Relaxed structures: P63/mcm Zr5Al3C(0001) on Pm-3m HoRh(111)

1 cell of Zr5Al3C(0001) on 3 of HoRh(111), with [2-1-10] along [1-21]; the film is strained by −0.4% and −0.4% in the plane and +0.6% along its normal. The learned potential PET-MAD placed the film on the substrate, for up to three pairs of terminations. DFT then relaxed up to 6 Å on each side of the interface, with the rest of the substrate held and the rest of the film rigid, and the same atoms of each slab alone.

The interface (15 Al, 5 C, 18 Ho, 18 Rh and 25 Zr atoms), relaxed in r2SCAN+rVV10:
81
Lattice="0 8.2652 0 -7.1578 -4.1326 0 0 0 38.4" pbc="T T F"
Ho -4.772 -0.001 7.009
Ho -2.386 4.132 7.009
Ho 0 8.264 7.009
Rh -4.774 2.752 8.071
Rh -0.002 2.752 8.071
Rh -2.388 6.884 8.071
Ho -2.386 1.374 8.976
Ho -4.772 5.507 8.976
Ho -0.001 5.507 8.976
Rh -4.772 -0.002 9.891
Rh -2.386 4.13 9.891
Rh 0 8.263 9.891
Ho -7.156 -1.379 10.957
Ho -4.77 2.753 10.957
Ho -2.384 6.886 10.957
Rh -4.774 -2.756 11.915
Rh -2.388 1.376 11.915
Rh -0.002 5.509 11.915
Ho -7.157 4.131 12.796
Ho -4.774 0.004 12.905
Ho -2.391 4.131 12.905
Rh -2.367 -1.36 13.877
Rh -0.005 2.731 13.877
Rh -4.791 2.766 13.884
Ho -4.67 -2.684 14.882
Ho -2.501 1.445 14.899
Ho -0.009 5.388 14.883
Rh -0.007 0.007 15.343
Rh -4.788 0 15.852
Rh -2.393 4.151 15.851
Ho -1.809 -1.034 17.176
Ho -0.004 2.093 17.174
Ho -5.355 3.097 17.161
Rh -4.232 -2.436 17.661
Rh -2.946 1.707 17.694
Rh 0 4.893 17.662
Zr -4.78 -0.003 18.522
Zr -2.382 4.152 18.521
C -0.028 0.023 18.65
Zr -5.563 -3.191 20.049
Zr -1.602 0.932 20.054
Al -4.235 2.454 20.104
Zr -0.011 6.425 20.052
Al -2.951 -1.702 20.171
Al -7.153 -0.716 20.166
Zr -4.757 0.035 21.512
C -7.148 4.135 21.467
Zr -2.397 4.112 21.512
Al -4.275 -2.469 22.827
Al -7.152 0.818 22.832
Zr -7.14 -2.28 22.878
Al -2.842 1.649 22.872
Zr -5.54 3.206 22.854
Zr -1.589 7.338 22.879
Zr -4.76 0.003 24.273
C -7.146 4.135 24.277
Zr -2.376 4.133 24.279
Al -2.862 -1.652 25.688
Al -7.14 -0.813 25.688
Zr -1.587 0.93 25.69
Zr -7.149 2.282 25.688
Al -4.277 2.469 25.691
Zr -5.542 5.056 25.689
Zr -4.758 0 27.115
C -7.144 4.132 27.116
Zr -2.373 4.136 27.108
Zr -7.141 -2.28 28.483
Zr -5.541 3.208 28.484
Zr -1.592 7.341 28.481
Al -7.148 0.752 28.624
Al -2.912 1.694 28.622
Al -4.218 5.824 28.625
C -7.146 4.137 30.006
Zr -4.758 0.005 30.126
Zr -2.376 4.134 30.13
Zr -1.635 0.956 31.164
Zr -7.147 2.238 31.162
Zr -5.498 5.09 31.166
Al -7.145 -0.835 31.293
Al -4.294 2.488 31.303
Al -2.843 6.622 31.3

The strained slab of P63/mcm Zr5Al3C(0001) alone (15 Al, 5 C and 25 Zr atoms), relaxed in r2SCAN+rVV10:
45
Lattice="0 8.2652 0 -7.1578 -4.1326 0 0 0 25.6" pbc="T T F"
Zr -4.789 0.008 6.494
Zr -2.38 4.154 6.493
C -0.024 0.028 7.586
Al -4.297 2.494 7.745
Al -2.884 -1.653 7.821
Al -0.001 3.348 7.85
Zr -5.389 -3.102 8.019
Zr -1.805 1.057 8.024
Zr -7.155 2.105 8.014
C -0.015 0.021 9.125
Zr -4.759 0.022 9.208
Zr -2.402 4.137 9.21
Al -4.273 -2.465 10.697
Zr -7.152 -2.264 10.681
Zr -1.607 -0.924 10.678
Al -7.152 0.811 10.685
Al -2.87 1.668 10.723
Zr -5.538 3.206 10.675
C -7.153 -4.125 12.063
Zr -4.767 0.007 12.059
Zr -2.382 4.137 12.065
Al -2.869 -1.648 13.474
Al -7.146 -0.809 13.474
Zr -1.593 0.935 13.476
Zr -7.156 2.286 13.474
Al -4.284 2.473 13.477
Zr -5.549 5.06 13.475
C -7.151 -4.129 14.902
Zr -4.765 0.004 14.901
Zr -2.38 4.14 14.895
Zr -7.148 -2.275 16.269
Zr -1.598 -0.92 16.267
Zr -5.547 3.213 16.27
Al -4.224 -2.437 16.411
Al -7.154 0.757 16.41
Al -2.919 1.698 16.408
C -7.152 -4.124 17.793
Zr -4.764 0.01 17.912
Zr -2.383 4.138 17.916
Zr -1.642 0.96 18.95
Zr -7.154 2.242 18.948
Zr -5.505 -3.171 18.953
Al -2.849 -1.639 19.086
Al -7.152 -0.83 19.079
Al -4.301 2.492 19.089

The interface (15 Al, 5 C, 18 Ho, 18 Rh and 25 Zr atoms), relaxed in r2SCAN+rVV10:
81
Lattice="0 8.2652 0 -7.1578 -4.1326 0 0 0 38.4" pbc="T T F"
Ho -4.772 -0.001 6.643
Ho -2.386 4.132 6.643
Ho 0 8.264 6.643
Rh -4.774 2.752 7.705
Rh -0.002 2.752 7.705
Rh -2.388 6.884 7.705
Ho -2.386 1.374 8.61
Ho -4.772 5.507 8.61
Ho -0.001 5.507 8.61
Rh -4.772 -0.002 9.525
Rh -2.386 4.13 9.525
Rh 0 8.263 9.525
Ho -7.156 -1.379 10.591
Ho -4.77 2.753 10.591
Ho -2.384 6.886 10.591
Rh -4.774 -2.756 11.549
Rh -2.388 1.376 11.549
Rh -0.002 5.509 11.549
Ho -4.779 -0.002 12.523
Ho -7.142 4.123 12.521
Ho -2.389 4.138 12.523
Rh -2.381 -1.375 13.521
Rh -4.758 2.746 13.515
Rh -0.001 2.748 13.521
Ho -2.371 1.368 14.433
Ho -4.768 5.511 14.488
Ho 0 5.505 14.488
Rh -4.816 -0.036 15.472
Rh -7.106 4.102 15.466
Rh -2.377 4.188 15.472
Ho -2.385 -1.313 16.388
Ho -4.715 2.722 16.362
Ho -0.056 2.721 16.388
Rh -2.413 1.392 17.321
Rh -7.145 1.374 17.472
Rh -4.761 5.501 17.472
Al -5.08 -0.192 18.174
Al -6.819 3.938 18.16
Al -2.373 4.496 18.174
Zr -2.371 -0.522 19.381
Zr -4.037 2.333 19.372
Zr -0.731 2.316 19.381
Zr -7.151 1.352 20.108
Zr -4.746 5.52 20.108
C -2.381 1.377 20.493
Al -6.641 -1.087 21.842
Al -5.285 3.054 21.835
Al -2.379 6.298 21.843
Zr -4.021 0.435 21.936
Zr -0.743 0.431 21.949
Zr -2.384 3.267 21.935
Zr -7.154 1.373 23.219
Zr -4.765 5.513 23.224
C -2.386 1.379 23.256
Zr -2.383 -0.475 24.675
Al -5.255 -0.277 24.675
Zr -3.979 2.306 24.677
Zr -0.777 2.298 24.676
Al -6.669 3.844 24.678
Al -2.374 4.694 24.675
Zr -7.15 1.377 26.09
C -2.38 1.373 26.088
Zr -4.768 5.508 26.086
Al -6.653 -1.086 27.461
Zr -3.996 0.442 27.478
Zr -0.762 0.442 27.48
Al -5.261 3.044 27.46
Zr -2.377 3.239 27.477
Al -2.382 6.304 27.466
Zr -4.778 -2.756 28.897
Zr -7.144 1.388 28.899
C -2.378 1.376 29.054
Zr -2.381 -0.681 30.183
Zr -4.159 2.408 30.184
Zr -0.595 2.413 30.181
Al -2.382 4.705 30.228
Al -5.259 -0.281 30.256
Al -6.659 3.851 30.285
C -2.378 1.378 30.588
Zr -4.748 -2.738 31.635
Zr -0.008 5.5 31.636

The strained slab of P63/mcm Zr5Al3C(0001) alone (15 Al, 5 C and 25 Zr atoms), relaxed in r2SCAN+rVV10:
45
Lattice="0 8.2652 0 -7.1578 -4.1326 0 0 0 25.6" pbc="T T F"
Al -5.253 -0.284 6.478
Al -6.667 3.85 6.524
Al -2.381 4.703 6.508
Zr -2.387 -0.513 6.676
Zr -4.047 2.34 6.676
Zr -0.746 2.327 6.678
Zr -4.766 -2.744 7.724
Zr -7.144 1.362 7.723
C -2.39 1.382 7.794
Al -6.645 -1.086 9.246
Al -5.292 3.059 9.231
Al -2.382 6.296 9.233
Zr -4.015 0.447 9.335
Zr -0.77 0.444 9.345
Zr -2.393 3.253 9.339
C -2.397 1.382 10.676
Zr -4.773 5.507 10.695
Zr -0.001 5.515 10.688
Zr -2.388 -0.475 12.129
Al -5.259 -0.277 12.128
Zr -3.983 2.306 12.13
Zr -0.781 2.298 12.129
Al -6.674 3.844 12.131
Al -2.378 4.694 12.128
Zr -7.155 1.377 13.544
C -2.385 1.373 13.541
Zr -4.772 5.508 13.539
Al -6.657 -1.086 14.914
Zr -4.001 0.442 14.931
Zr -0.766 0.442 14.933
Al -5.265 3.044 14.914
Zr -2.382 3.239 14.93
Al -2.386 6.304 14.919
Zr -4.783 -2.755 16.351
Zr -7.148 1.389 16.353
C -2.382 1.376 16.508
Zr -2.386 -0.681 17.637
Zr -4.163 2.408 17.637
Zr -0.6 2.413 17.634
Al -5.263 -0.281 17.71
Al -6.663 3.851 17.738
Al -2.386 4.705 17.681
C -2.382 1.378 18.042
Zr -4.753 -2.738 19.089
Zr -0.013 5.501 19.09

The interface (15 Al, 5 C, 18 Ho, 18 Rh and 25 Zr atoms), relaxed in r2SCAN+rVV10:
81
Lattice="0 8.2652 0 -7.1578 -4.1326 0 0 0 38.4" pbc="T T F"
Rh -7.157 -1.39 6.957
Rh -4.771 2.742 6.957
Rh -2.385 6.875 6.957
Ho -7.156 1.371 7.39
Ho -2.384 1.371 7.39
Ho -4.769 5.504 7.39
Rh -4.771 -0.004 8.514
Rh -7.157 4.129 8.514
Rh -2.385 4.129 8.514
Ho -7.155 -1.381 9.547
Ho -4.769 2.752 9.547
Ho -2.383 6.885 9.547
Rh -7.157 1.375 10.477
Rh -2.385 1.375 10.477
Rh -4.771 5.508 10.477
Ho -4.77 -0.001 11.465
Ho -7.156 4.131 11.465
Ho -2.384 4.131 11.465
Rh -4.767 2.751 12.369
Rh -7.157 -1.373 12.499
Rh -2.389 -1.378 12.5
Ho -0.059 5.481 13.447
Ho -4.775 -2.687 13.456
Ho -2.322 1.342 13.457
Rh -4.777 0.008 14.371
Rh -7.144 4.13 14.369
Rh -2.399 4.136 14.365
Ho -4.766 2.748 14.951
Ho -2.386 -1.373 15.446
Ho -0.009 2.769 15.445
Rh -4.783 -2.05 17.31
Ho -6.585 3.811 17.347
Ho -4.772 0.682 17.367
Ho -2.972 3.802 17.358
Rh -0.608 5.18 17.364
Rh -1.795 1.043 17.45
Zr -2.425 -1.377 18.609
Zr -7.156 -1.347 18.609
C -4.791 2.776 18.601
Zr -6.395 1.838 20.094
Zr -3.163 1.835 20.112
Zr -4.782 4.633 20.088
Al -4.79 -0.61 20.191
Al -0.561 0.333 20.154
Al -1.856 4.469 20.161
Zr -2.393 -1.362 21.481
C -4.794 2.78 21.457
Zr -0.023 2.778 21.479
Al -4.792 -2.167 22.874
Zr -4.79 0.92 22.913
Al -1.915 1.117 22.862
Zr -6.386 3.698 22.913
Zr -3.183 3.707 22.908
Al -0.504 5.251 22.887
Zr -2.401 -1.358 24.314
C -4.787 2.775 24.319
Zr -0.012 2.775 24.32
Al -4.778 -0.543 25.732
Al -0.504 0.295 25.729
Zr -6.385 1.846 25.73
Zr -3.18 1.851 25.73
Al -1.916 4.437 25.729
Zr -4.791 4.623 25.731
Zr -2.399 -1.361 27.156
C -4.785 2.771 27.157
Zr -0.015 2.775 27.15
Zr -4.786 0.921 28.526
Zr -6.391 3.696 28.524
Zr -3.182 3.7 28.523
Al -4.789 -2.112 28.663
Al -1.856 1.085 28.665
Al -0.555 5.216 28.666
C -4.788 2.775 30.048
Zr -2.404 -1.359 30.168
Zr -0.012 2.776 30.172
Zr -6.437 1.825 31.208
Zr -3.143 1.827 31.203
Zr -4.788 4.678 31.205
Al -4.786 -0.519 31.344
Al -0.483 0.289 31.335
Al -1.934 4.424 31.342
